Relaxed structures: amorphous SiO2/HfO2 with an oxide layer of 50% Dy and 50% Zr

Each slab has the added oxide between SiO2 below and HfO2 above. Learned potentials melted, quenched and relaxed it. DFT then relaxed only its middle, for up to 12 steps.

A slab (Dy4Hf24O110Si24Zr4), relaxed in r2SCAN:
166
Lattice="10.5 0 0 0 10.5 0 0 0 29" pbc="T T F"
O 3.967 4.629 5.113
O 3.258 1.998 5.348
O 1.226 3.705 5.404
O 4.621 7.228 5.446
Si 2.859 3.557 5.708
O 6.643 5.344 5.776
Si 5.016 5.669 5.86
O 6.356 9.007 6.111
O 9.648 1.973 6.177
O 9.304 4.615 6.156
O 8.404 7.239 6.214
O 3.869 9.921 6.165
O 8.76 9.915 6.338
Si 10.417 3.417 6.387
Si 4.815 8.59 6.38
Si 8.084 5.656 6.541
Si 3.644 0.997 6.595
Si 7.81 8.662 6.743
Si 8.967 0.831 7.125
O 5.014 1.647 7.184
O 2.965 3.715 7.32
O 4.716 5.544 7.438
O 2.458 1.23 7.737
O 7.546 1.38 7.684
O 0.539 3.223 7.906
O 4.599 8.04 7.909
O 2.336 6.853 8.094
O 8.011 5.58 8.169
Si 6.07 1.26 8.331
Si 2.073 2.758 8.272
Si 3.93 6.607 8.336
O 9.85 0.458 8.42
O 7.625 8.585 8.376
O 5.637 10.237 8.699
O 10.43 6.488 8.893
O 0.984 8.976 8.985
Si 8.885 6.423 9.199
Si 1.279 7.426 9.173
Si 6.662 9.325 9.556
Si 0.281 10.275 9.561
O 5.816 2.133 9.695
O 2.194 3.132 9.809
O 4.012 6.07 9.869
O 1.405 0.727 10.156
O 5.882 8.3 10.508
O 7.624 10.228 10.466
O 8.319 6.762 10.582
O 1.777 7.123 10.666
O 9.986 9.459 10.695
Si 2.108 1.968 10.959
Si 3.099 6.341 11.212
O 3.641 1.757 11.305
Si 5.241 2.213 11.295
Si 8.758 9.928 11.608
O 5.802 0.861 12.025
Si 5.529 7.879 12.039
O 1.095 2.247 12.149
O 5.559 3.532 12.115
O 4.023 7.332 12.099
O 2.622 5.177 12.194
Si 8.198 7.003 12.246
O 9.294 0.696 12.377
O 6.586 6.705 12.468
O 8.323 8.62 12.462
O 9.224 6.092 12.959
Si 10.304 1.793 13.061
O 9.397 3.083 13.222
O 5.506 9.027 13.162
Si 5.625 0.175 13.469
Si 2.498 5.011 13.857
O 3.441 3.751 14.189
Dy 5.537 4.729 14.162
O 7.003 0.432 14.25
O 4.326 0.416 14.38
O 0.42 1.185 14.409
O 0.989 4.963 14.404
Zr 9.417 4.603 14.5
O 3.065 6.345 14.61
O 7.522 4.948 14.864
O 5.763 6.731 15.268
Dy 4.183 8.272 15.264
Dy 3.834 2.164 15.693
O 9.507 6.234 15.843
Hf 7.502 10.246 16.036
O 5.45 3.52 16.053
Dy 1.102 6.664 16.072
O 9.544 3.361 16.226
Zr 7.54 6.605 16.207
O 2.256 8.557 16.238
O 8.495 8.582 16.152
Zr 0.262 1.653 16.355
O 5.753 9.273 16.39
O 1.966 2.82 16.464
O 9.092 0.634 16.752
O 7.37 5.096 17.73
O 0.915 0.164 17.76
O 0.934 5.308 17.768
O 4.001 2.403 18.023
O 3.853 4.955 18.003
O 0.348 7.909 18.034
O 7.323 2.5 18.074
Hf 5.602 3.765 18.131
O 7.35 7.638 18.127
O 3.985 7.695 18.064
O 3.909 10.265 18.054
Hf 8.978 3.673 18.209
Hf 2.237 9.091 18.241
O 7.293 10.188 18.162
Hf 2.217 3.763 18.335
Hf 9.098 8.978 18.312
O 0.295 2.672 18.351
Hf 5.553 9.048 18.471
O 9.221 5.244 19.513
Zr 0.514 6.39 19.544
Hf 0.509 1.103 19.64
Hf 3.919 1.113 19.634
Hf 7.378 1.175 19.636
Hf 3.915 6.323 19.577
Hf 7.406 6.308 19.637
O 9.296 10.483 19.638
O 5.706 5.2 19.688
O 2.166 5.204 19.94
O 2.172 7.762 19.943
O 2.169 10.449 19.927
O 5.622 10.479 19.944
O 2.234 2.505 20.013
O 5.653 2.52 20.01
O 8.995 2.53 20.049
O 9.109 7.781 20.01
O 5.666 7.715 20.08
O 0.404 1.372 21.713
O 3.908 1.372 21.718
O 7.405 1.374 21.716
O 0.406 6.621 21.714
O 3.908 6.622 21.716
O 7.401 6.623 21.718
O 0.408 3.897 21.909
O 3.909 3.899 21.909
O 7.403 3.9 21.91
O 0.406 9.149 21.909
O 3.909 9.149 21.91
O 7.404 9.151 21.908
Hf 2.158 2.783 22.196
Hf 5.656 2.782 22.2
Hf 9.155 2.783 22.198
Hf 2.156 8.034 22.195
Hf 5.657 8.032 22.199
Hf 9.155 8.034 22.198
Hf 0.407 0.121 23.298
Hf 3.909 0.118 23.3
Hf 7.407 0.119 23.3
Hf 0.408 5.369 23.297
Hf 3.908 5.369 23.3
Hf 7.405 5.368 23.302
O 2.153 1.414 23.67
O 5.66 1.413 23.676
O 9.158 1.413 23.673
O 2.159 4.221 23.724
O 5.655 4.218 23.731
O 9.156 4.219 23.724
O 2.154 6.663 23.667
O 5.656 6.662 23.674
O 9.158 6.66 23.668
O 2.159 9.473 23.722
O 5.657 9.47 23.727
O 9.155 9.471 23.724

A slab (Dy4Hf24O110Si24Zr4), relaxed in r2SCAN:
166
Lattice="10.5 0 0 0 10.5 0 0 0 30" pbc="T T F"
O 2.502 4.258 5.461
O 5.231 5.897 5.683
O 10.445 3.09 5.88
Si 3.899 4.96 6.111
O 7.493 2.953 6.305
O 7.966 6.501 6.34
O 4.702 3.563 6.438
Si 1.437 3.488 6.474
Si 9.06 3.06 6.82
Si 6.396 6.218 6.827
O 0.376 6.528 6.853
O 2.119 2.193 7.138
O 3.147 6.063 7.083
Si 6.14 3.351 7.187
Si 9.309 6.097 7.223
O 9.16 4.525 7.464
O 5.918 7.503 7.683
O 1.319 4.409 7.834
O 6.425 4.864 7.764
Si 1.668 5.991 7.774
O 9.197 1.808 7.853
O 5.834 2.175 8.257
O 5.696 10.062 8.421
O 3.481 0.656 8.503
Si 2.323 1.757 8.691
O 9.209 6.753 8.671
Si 6.169 8.598 8.842
Si 5.029 0.92 8.921
O 7.749 8.847 9.034
O 0.892 1.212 9.212
Si 9.854 1.72 9.336
O 1.892 6.64 9.253
O 3.112 2.995 9.456
Si 8.909 7.926 9.75
O 9.798 3.257 9.828
O 10.32 8.652 10.171
O 5.43 8.422 10.293
O 8.998 0.85 10.431
O 4.972 0.636 10.572
Si 1.722 6.067 10.759
Si 3.464 3.559 10.957
O 0.314 5.331 11.019
Si 9.691 4.162 11.147
O 2.984 5.113 11.096
O 8.263 7.374 11.12
O 8.225 4.827 11.336
Si 5.502 9.736 11.282
O 1.976 10.005 11.291
O 5.005 3.485 11.449
Si 0.909 8.807 11.398
O 1.767 7.419 11.645
O 7.044 9.992 11.685
Si 8.06 0.774 11.774
O 2.615 2.563 11.853
O 7.144 2.074 11.956
Si 7.765 6.184 12.099
O 9.963 3.168 12.365
O 6.183 6.359 12.41
Zr 2.807 0.778 12.615
O 4.601 9.306 12.59
Si 5.794 2.695 12.671
O 0.099 8.982 12.779
O 8.904 0.47 13.131
O 4.828 1.439 13.198
O 1.126 1.415 13.442
Zr 4.768 7.323 13.38
O 8.551 6.244 13.513
Si 0.332 2.807 13.672
O 6.22 3.606 13.907
O 1.341 4.093 13.915
Si 9.739 9.789 13.862
O 3.287 6.423 14.285
O 8.695 8.708 14.5
O 2.894 10.459 14.638
Si 9.001 7.117 14.796
O 9.868 2.666 14.938
O 5.667 8.079 14.917
Dy 5.065 10.456 15.011
Zr 1.641 5.611 15.066
O 0.06 6.782 15.062
O 0.13 10.247 15.115
Si 1.596 0.172 15.673
Dy 6.63 3.526 16.032
O 5.271 1.797 16.096
O 8.076 6.806 16.088
O 1.613 1.73 16.199
O 1.576 4.446 16.723
Dy 3.483 2.814 16.835
Hf 10.38 2.865 16.864
O 8.671 3.859 16.87
O 4.925 4.554 16.851
Zr 6.555 7.852 16.891
O 1.868 9.749 16.934
O 5.461 9.598 17.008
O 10.011 1.344 18.221
O 6.504 6.476 18.341
O 3.485 1.149 18.471
O 7.446 8.822 18.463
O 0.045 6.399 18.622
O 6.937 0.945 18.733
O 0.069 3.806 18.729
O 6.708 3.776 18.709
Dy 8.641 5.109 18.716
O 3.34 6.3 18.663
O 3.303 3.752 18.79
O 10.407 9.252 18.846
Hf 5.038 5.052 18.93
O 3.472 9.099 18.914
Hf 1.76 10.194 18.882
Hf 5.112 10.429 18.905
Hf 1.63 5.204 19.055
Hf 8.7 10.414 19.088
O 1.555 1.321 20.172
Hf 6.884 2.463 20.223
Hf 6.918 7.714 20.242
Hf 10.389 7.718 20.207
Hf 3.357 2.417 20.288
Hf 10.352 2.507 20.267
O 8.591 6.645 20.336
Hf 3.409 7.637 20.272
O 5.1 1.359 20.436
O 8.71 1.31 20.539
O 5.184 6.571 20.455
O 8.651 3.827 20.616
O 1.649 6.57 20.564
O 5.38 9.178 20.562
O 1.635 3.86 20.72
O 5.076 3.863 20.682
O 1.67 9.077 20.675
O 8.606 9.153 20.722
O 3.401 2.72 22.348
O 6.903 2.723 22.347
O 10.403 2.72 22.348
O 6.906 7.972 22.35
O 10.404 7.971 22.35
O 3.402 7.971 22.351
O 3.407 5.247 22.544
O 6.908 5.249 22.542
O 10.409 5.248 22.544
O 3.406 10.496 22.544
O 6.907 10.498 22.541
O 10.407 10.496 22.544
Hf 1.657 4.132 22.834
Hf 5.157 4.134 22.831
Hf 8.657 4.134 22.832
Hf 1.656 9.383 22.835
Hf 5.157 9.384 22.833
Hf 8.656 9.384 22.834
Hf 3.408 1.469 23.932
Hf 6.908 1.47 23.93
Hf 10.407 1.469 23.932
Hf 3.409 6.717 23.934
Hf 6.909 6.718 23.933
Hf 10.409 6.719 23.934
O 1.653 2.762 24.307
O 5.154 2.764 24.303
O 8.654 2.764 24.303
O 1.654 8.012 24.309
O 5.155 8.013 24.305
O 8.657 8.013 24.307
O 1.658 0.321 24.358
O 5.159 0.322 24.357
O 8.657 0.322 24.357
O 1.66 5.571 24.359
O 5.16 5.572 24.358
O 8.658 5.572 24.357

A slab (Dy4Hf24O110Si24Zr4), relaxed in r2SCAN:
166
Lattice="10.5 0 0 0 10.5 0 0 0 29" pbc="T T F"
O 4.016 4.548 5.361
O 9.2 5.596 5.432
O 5.059 8.904 5.441
O 1.372 5.433 5.48
O 3.246 7.139 5.54
O 6.581 5.103 5.566
O 7.426 7.683 5.606
O 5.934 2.507 5.724
O 7.062 10.428 5.678
O 8.515 2.015 5.827
O 2.529 9.743 5.819
Si 2.9 5.617 5.948
O 0.161 3.307 6
Si 5.436 4.038 6.032
Si 7.759 6.128 6.015
O 0.315 0.647 6.13
Si 3.629 8.592 6.112
Si 6.535 8.962 6.107
Si 0.003 4.905 6.153
Si 7.073 1.446 6.258
Si 9.963 1.967 6.53
Si 1.467 10.311 6.903
O 5.168 4.098 7.647
O 2.956 5.472 7.573
O 7.894 6.068 7.626
O 0.84 8.974 7.622
O 3.792 8.636 7.748
O 6.391 8.9 7.746
O 10.377 5.223 7.752
O 7.075 1.338 7.876
O 2.117 0.875 7.977
O 5.305 6.587 8.107
O 9.82 1.981 8.15
Si 4.356 5.309 8.371
O 4.625 1.343 8.456
Si 5.158 8.145 8.489
Si 9.157 5.873 8.605
Si 0.164 8.633 9.04
Si 6.106 1.6 9.137
O 9.716 7.333 9.096
Si 3.161 1.295 9.159
O 9.896 10.019 9.318
Si 9.768 1.11 9.501
O 8.57 4.912 9.787
O 6.526 3.026 9.855
O 3.989 5.111 9.897
O 2.989 2.693 9.967
O 5.066 8.222 10.078
O 1.341 8.487 10.155
O 3.031 0.112 10.273
O 6.129 0.405 10.258
O 8.413 1.217 10.336
O 0.452 1.686 10.472
Si 7.525 4.037 10.692
Si 3.138 4.074 10.838
Si 2.234 9.471 11.061
Si 7.436 0.194 11.201
O 1.742 4.679 11.307
O 8.249 9.383 11.547
O 6.578 4.998 11.573
Si 4.812 8.164 11.668
O 8.458 3.296 11.807
Si 0.691 1.364 12.026
O 3.244 8.602 11.955
O 4.156 4.033 12.125
O 1.155 10.222 12.092
O 5.742 9.271 12.349
O 4.899 6.71 12.367
O 10.322 7.043 12.458
Si 5.293 5.129 12.558
O 7.193 1.07 12.651
O 9.763 1.2 12.833
O 1.721 2.141 12.923
Dy 9.792 8.956 12.935
Si 8.419 2.171 12.967
Zr 1.026 5.64 12.968
O 2.391 6.547 13.95
O 5.578 4.805 14.118
Hf 5.791 10.191 14.138
O 8.351 2.864 14.385
O 10.447 4.753 14.395
O 3.879 10.354 14.432
Dy 1.996 0.853 14.684
O 8.873 8.981 14.936
O 1.216 9.292 14.901
Dy 3.282 8.088 15.012
O 5.749 8.498 15.052
O 6.886 0.679 15.461
Zr 8.955 4.392 15.57
O 7.624 5.969 15.747
O 0 1.068 15.939
Hf 5.808 5.063 16.072
O 4.281 6.477 16.223
Zr 10.228 9.498 16.254
Dy 7.378 8.125 16.46
O 2.486 1.296 16.745
O 7.307 3.484 16.71
Zr 7.386 1.496 17.14
O 10.015 3.823 17.226
O 9.698 7.754 17.28
O 4.92 3.759 17.441
O 8.449 10.044 17.418
O 2.67 8.429 17.516
Hf 0.601 2.041 17.578
O 5.54 1.113 17.834
O 2.159 3.457 17.824
O 5.736 8.784 17.921
Hf 3.797 2.141 17.985
O 6.021 6.059 18.014
Hf 4.35 7.274 18.089
O 0.575 0.109 18.49
O 9.14 1.817 18.451
O 8.258 5.579 18.947
Hf 9.505 7.074 19.099
Hf 9.201 3.874 19.185
Hf 5.684 4.491 19.241
Hf 2.154 9.456 19.18
O 3.535 0.492 19.252
O 0.408 5.605 19.322
O 3.775 5.748 19.297
Hf 5.449 10.13 19.328
Hf 2.088 4.62 19.401
Hf 8.987 10.308 19.38
O 7.223 0.51 19.655
O 8.035 8.399 19.678
O 0.561 3.021 19.783
O 4.029 3.193 19.79
O 7.293 3.292 19.76
O 0.49 8.395 19.839
O 3.985 8.494 19.822
O 2.241 4.368 21.42
O 5.743 4.369 21.42
O 9.241 4.368 21.419
O 2.24 9.62 21.432
O 5.742 9.619 21.43
O 9.239 9.62 21.435
O 2.241 1.839 21.619
O 5.738 1.84 21.62
O 9.239 1.841 21.621
O 2.241 7.094 21.624
O 5.739 7.093 21.623
O 9.241 7.093 21.625
Hf 0.491 2.954 21.901
Hf 3.99 2.953 21.903
Hf 7.489 2.955 21.902
Hf 0.491 8.208 21.916
Hf 3.991 8.206 21.914
Hf 7.49 8.207 21.915
Hf 2.24 0.371 23.014
Hf 5.74 0.369 23.013
Hf 9.239 0.372 23.015
Hf 2.24 5.616 23.006
Hf 5.739 5.616 23.006
Hf 9.239 5.615 23.006
O 0.49 1.516 23.431
O 3.988 1.514 23.434
O 7.488 1.516 23.432
O 0.49 4.32 23.376
O 3.991 4.32 23.377
O 7.493 4.321 23.376
O 0.49 6.76 23.435
O 3.989 6.76 23.436
O 7.488 6.761 23.435
O 0.491 9.574 23.391
O 3.994 9.572 23.388
O 7.488 9.574 23.391

A slab (Dy4Hf24O110Si24Zr4), relaxed in r2SCAN:
166
Lattice="10.5 0 0 0 10.5 0 0 0 29" pbc="T T F"
O 4.233 2.712 5.133
O 6.726 3.791 5.064
O 1.91 1.123 5.523
O 9.252 4.657 5.56
Si 5.255 3.833 5.749
O 4.84 5.424 5.727
O 0.233 6.815 5.877
O 0.331 9.541 5.899
Si 3.357 1.663 6.05
Si 7.985 3.82 6.091
O 4.16 0.255 6.277
O 8.288 2.269 6.41
O 8.543 8.26 6.352
Si 10.364 5.351 6.515
Si 10.164 8.204 6.512
Si 1.011 0.326 6.625
O 1.026 4.237 6.658
O 6.202 9.382 6.751
O 4.175 7.852 6.883
Si 4.406 6.244 7.093
Si 4.647 9.438 7.131
O 10.489 1.35 7.33
O 2.946 2.609 7.331
O 5.408 3.419 7.345
Si 7.622 9.087 7.405
O 7.623 4.59 7.482
O 3.037 5.492 7.484
Si 8.918 1.454 7.648
Si 2.288 4.052 7.659
O 8.337 10.475 7.742
O 1.908 10.267 7.849
O 9.9 5.67 8.047
O 10.433 8.205 8.126
Si 6.268 4.406 8.335
O 5.475 5.844 8.302
O 4.267 9.809 8.672
O 7.386 8.302 8.79
O 8.599 2.178 9.046
Si 10.288 6.881 9.053
Si 2.818 10.354 9.147
O 2.004 4.037 9.275
O 2.781 1.347 9.836
O 6.596 3.799 9.781
O 1.069 6.372 9.915
Si 7.559 2.558 10.216
O 9.273 7.297 10.223
Si 7.888 8.132 10.33
O 1.897 9.727 10.385
Si 1.567 4.959 10.539
O 6.588 1.319 10.553
O 8.014 9.652 10.907
Si 1.74 0.773 10.978
O 0.274 1.465 11.072
O 0.424 4.106 11.333
O 8.54 2.981 11.442
O 7.108 7.247 11.437
Si 6.779 0.033 11.536
O 5.463 9.541 11.528
O 2.671 5.347 11.687
Si 10.132 2.782 11.811
O 2.377 0.88 12.415
O 4.378 7.234 12.395
Si 5.062 8.638 12.809
Si 3.12 6.338 12.896
O 7.003 0.52 13.024
Zr 7.67 6.885 13.338
O 10.044 2.571 13.429
O 1.987 7.42 13.364
O 9.543 5.914 13.488
O 9.251 8.808 13.502
O 3.948 9.524 13.625
Si 3.077 0.42 13.765
O 7.085 5.15 13.892
O 6.233 8.313 13.921
Zr 0.073 7.503 14.021
Dy 8.766 0.47 14.306
O 3.77 1.707 14.348
O 3.528 5.587 14.286
Zr 8.649 3.982 14.414
O 7.623 2.395 14.821
O 1.898 10.413 14.771
Dy 5.659 1.649 15.432
O 1.874 3.892 15.456
Si 3.234 4.701 15.627
O 8.315 7.357 15.614
Dy 2.869 8.593 15.602
O 7.21 10.361 15.799
Dy 1.533 1.863 15.901
O 0.67 7.586 15.899
O 4.506 3.701 16.005
O 10.104 0.621 16.061
O 4.78 7.548 16.138
Zr 6.646 8.55 16.134
O 9.264 4.278 16.211
O 4.395 10.373 16.18
O 3.176 5.54 17.101
Hf 9.613 7.236 17.289
O 3.019 1.896 17.713
O 5.597 1.908 17.816
O 2.896 8.896 17.785
O 8.388 2.116 17.871
O 0.445 2.19 17.907
O 0.362 5.583 17.883
O 7.964 8.392 17.915
Hf 9.664 0.492 17.996
O 5.533 5.382 18.028
O 0.014 9.009 18.032
O 5.521 8.956 18.048
Hf 4.22 0.15 18.131
Hf 4.37 3.638 18.062
Hf 4.388 7.097 18.081
Hf 9.494 3.925 18.171
O 8.423 5.815 18.365
O 8.119 0.176 19.416
Hf 1.754 2.017 19.443
Hf 7.014 1.95 19.367
O 2.847 3.858 19.376
Hf 1.566 5.537 19.435
Hf 1.539 8.933 19.378
Hf 6.884 5.331 19.496
O 2.905 7.072 19.466
Hf 6.896 9.087 19.479
O 2.793 0.194 19.61
O 8.082 3.694 19.704
O 0.331 0.354 19.811
O 5.571 3.612 19.845
O 5.598 0.24 19.867
O 0.337 3.778 19.907
O 5.854 7.197 19.863
O 0.375 7.241 19.965
O 1.526 1.985 21.558
O 6.776 1.988 21.557
O 1.523 5.476 21.559
O 6.775 5.478 21.559
O 1.522 8.976 21.555
O 6.772 8.981 21.554
O 9.495 8.98 21.746
O 4.248 1.978 21.758
O 9.497 1.979 21.752
O 4.246 5.476 21.758
O 9.496 5.478 21.755
O 4.244 8.974 21.752
Hf 0.109 0.229 22.037
Hf 5.357 0.226 22.039
Hf 0.112 3.729 22.042
Hf 5.363 3.728 22.045
Hf 0.109 7.228 22.038
Hf 5.358 7.226 22.041
Hf 2.774 1.975 23.145
Hf 8.024 1.977 23.141
Hf 2.772 5.473 23.146
Hf 8.024 5.478 23.144
Hf 2.771 8.972 23.142
Hf 8.023 8.978 23.137
O 1.476 0.23 23.511
O 6.727 0.232 23.511
O 1.479 3.728 23.519
O 6.73 3.731 23.521
O 1.475 7.225 23.514
O 6.728 7.233 23.512
O 3.916 0.22 23.564
O 9.168 0.226 23.562
O 3.922 3.724 23.571
O 9.171 3.727 23.565
O 3.917 7.225 23.569
O 9.168 7.231 23.563

A slab (Dy4Hf24O110Si24Zr4), relaxed in r2SCAN:
166
Lattice="10.5 0 0 0 10.5 0 0 0 30" pbc="T T F"
O 2.177 1.953 5.315
O 4.917 3.121 5.577
O 10.025 1.533 5.733
O 7.594 2.522 5.829
O 1.139 9.95 5.835
O 7.888 10.375 5.962
Si 1.027 1.058 6.093
Si 3.613 2.255 6.088
O 4.228 0.771 6.262
Si 8.544 1.323 6.378
Si 6.32 3.353 6.414
O 6.665 4.953 6.421
O 7.317 7.693 6.359
O 0.892 7.412 6.574
O 9.104 5.886 6.695
O 3.289 8.769 6.713
O 0.946 4.78 6.916
Si 1.653 8.799 6.882
Si 7.544 6.204 7.002
Si 7.343 9.203 6.962
Si 0.102 6.146 7.223
Si 4.272 9.977 7.231
O 3.107 3.1 7.388
O 5.803 9.532 7.354
O 1.308 1.248 7.699
O 6.145 2.661 7.892
Si 2.081 4.221 7.923
O 8.712 1.345 8.022
O 8.376 9.32 8.242
O 3.034 5.487 8.279
O 1.35 9.315 8.424
O 3.615 0.023 8.616
O 7.179 6.339 8.581
Si 2.012 0.276 8.81
O 10.498 6.438 8.803
Si 8.544 0.18 9.146
O 5.322 4.792 9.114
Si 5.666 3.227 9.32
O 1.745 3.503 9.386
Si 4.017 5.623 9.555
O 4.311 2.54 9.897
O 7.078 0.222 9.96
O 4.292 7.12 10.023
Si 7.432 6.803 10.112
O 9.652 0.314 10.229
O 6.965 3.106 10.286
Si 10.465 7.144 10.297
O 1.674 0.478 10.366
O 6.737 8.197 10.405
Si 2.953 3.268 10.483
O 8.915 7.042 10.62
O 0.419 8.644 10.74
O 3.415 4.814 10.834
Si 6.321 9.67 10.946
O 4.693 9.469 11.03
O 6.947 5.593 11.15
Si 0.389 10.239 11.082
Si 7.66 4.072 11.369
O 0.765 6.25 11.395
O 9.213 4.14 11.541
Si 4.295 7.941 11.45
O 2.612 2.585 11.876
O 2.826 7.804 12.093
O 6.711 9.944 12.485
O 0.14 0.204 12.589
O 5.294 7.338 12.581
Si 1.687 6.82 12.658
O 6.899 3.757 12.818
O 1.998 5.351 13.306
Dy 10.124 4.81 13.44
Zr 6.293 5.833 13.41
Zr 2.839 3.549 13.585
O 4.641 4.609 13.786
O 0.819 7.503 13.798
O 8.267 5.911 13.91
Si 6.079 10.468 13.899
O 6.759 1.428 13.999
O 4.491 0.14 14.106
O 8.981 2.93 14.076
O 0.956 3.027 14.109
Hf 10.408 1.302 14.242
Si 7.381 2.87 14.169
O 1.4 0.429 15.141
O 6.577 9.471 15.081
O 3.627 2.714 15.306
O 6.086 6.142 15.394
O 6.795 3.571 15.493
Hf 3.23 0.437 15.671
O 9.048 0.847 15.681
Zr 4.886 4.308 15.837
Dy 1.12 7.764 15.919
O 9.538 8.375 15.955
O 0.063 5.764 16.131
O 3.156 8.998 16.136
O 3.571 5.921 16.177
Dy 8.341 6.439 16.156
Dy 5.065 7.869 16.336
Hf 8.098 9.602 16.526
O 7.085 8.01 17.112
O 7.089 0.764 17.482
Hf 8.793 1.974 17.517
O 3.359 1.005 17.616
O 9.143 3.883 17.553
O 10.489 1.143 17.831
O 4.499 3.995 17.85
Hf 0.048 5.166 18.1
Hf 3.277 5.66 18.175
O 1.574 6.823 18.152
O 1.869 4.086 18.339
O 9.043 6.539 18.27
O 4.843 6.917 18.293
O 8.697 9.582 18.642
Hf 3.286 2.634 18.782
O 5.141 9.505 18.883
O 1.578 9.428 18.96
Hf 10.413 0.001 19.425
Hf 6.833 0.09 19.388
Zr 3.369 10.274 19.49
O 4.982 1.595 19.61
O 8.521 1.566 19.577
O 1.83 1.487 19.719
Hf 8.566 7.43 19.973
Hf 1.517 7.571 20.101
Hf 5.292 7.595 20.098
O 0.049 5.83 20.193
O 3.302 5.859 20.221
O 6.875 6.114 20.289
O 7.001 8.709 20.329
O 10.261 8.517 20.437
O 3.383 8.45 20.459
O 3.377 3.248 20.961
O 10.371 3.263 21.148
O 6.882 3.298 21.151
O 3.448 0.64 21.395
O 10.383 0.747 21.362
O 6.827 0.772 21.371
Hf 1.58 2.287 21.61
Hf 5.173 2.28 21.586
Hf 8.611 2.314 21.575
O 1.619 6.716 21.979
O 5.121 6.715 21.974
O 8.633 6.712 21.978
Hf 3.391 5.181 22.176
Hf 6.896 5.179 22.176
Hf 10.391 5.178 22.178
O 5.129 9.288 22.644
O 1.64 4.193 22.675
O 5.141 4.195 22.673
O 8.639 4.189 22.683
O 1.624 9.286 22.656
O 8.624 9.282 22.659
Hf 3.371 10.387 23.193
Hf 6.872 10.386 23.205
Hf 10.37 10.385 23.203
O 1.629 1.223 23.358
O 5.128 1.222 23.36
O 8.631 1.219 23.376
Hf 1.627 7.618 23.785
Hf 5.127 7.623 23.78
Hf 8.63 7.615 23.786
O 3.38 6.368 23.917
O 6.881 6.37 23.914
O 10.381 6.364 23.923
O 3.382 8.809 24.496
O 6.87 8.808 24.505
O 10.376 8.805 24.505
